Orthorhombic Zr10Ga2CdIn3 from first principles

Zr10Ga2CdIn3 was modelled from Zr5GaSn2 (I4/mcm; itself a constructed crystal) by replacing Sn by Cd, then replacing 75% of the Cd by In in an ordered pattern.

Structure relaxed by r2SCAN in the program VASP. Relaxed separately: PBEsol (GPAW) and the machine-learned potential PET-OMat-S.

Computing times, on virtual CPUs of a shared Intel Xeon server
Method | k-points | One run
r2SCAN (VASP) | 6×6×6 | not given
r2SCAN (GPAW) | 6×6×6 | 31 min on 8 CPUs
PBEsol (GPAW) | 6×6×6 | 12 min on 8 CPUs
PET-OMat-S | n/a | under 1 s on 1 CPU
One run is the wall time to compute the 16-atom cell from scratch, at fixed geometry with those k-points, plus any analysis of its bands, orbitals and charges, which differs between methods.

The density of states is a broadened average over interpolated bands, and can be 20% or more from the value at the Fermi level itself.

The crystal is orthorhombic (Fmm2). Its primitive cell in extended XYZ format, in Å:
16
Lattice="-5.6507 5.6507 2.7258 5.6507 -5.6507 2.7258 5.6213 5.6213 -2.7258" pbc="T T T"
Ga 5.62 5.62 1.363
Ga 5.62 5.62 -1.363
Zr 5.623 -0.028 1.362
Zr -0.028 5.623 1.364
Zr 0.841 2.393 2.726
Zr 4.783 3.216 0
Zr 3.239 6.487 0
Zr 2.402 -0.852 2.726
Zr 0.837 8.89 0
Zr 4.798 -3.249 2.726
Zr 3.216 4.783 2.726
Zr 2.393 0.841 0
In 7.495 1.845 0
In 3.773 1.86 2.726
In 1.86 3.773 0
Cd -1.881 3.77 2.726

Property | r2SCAN | PBEsol | PET-OMat-S
Formation energy (eV/atom) | −0.396 | −0.378 | −0.315
Volume per atom (Å³) | 21.65 | 20.84 | 21.82
Bulk modulus (GPa) | n/a | n/a | 98
Density of states within 0.4 eV of E_F (states/eV per atom) | 1.05 | 1.11 | n/a

It has no band gap in r2SCAN, and the states at the Fermi level are mainly Zr d.

At 0 K, PET-OMat-S finds no imaginary vibration at the zone centre.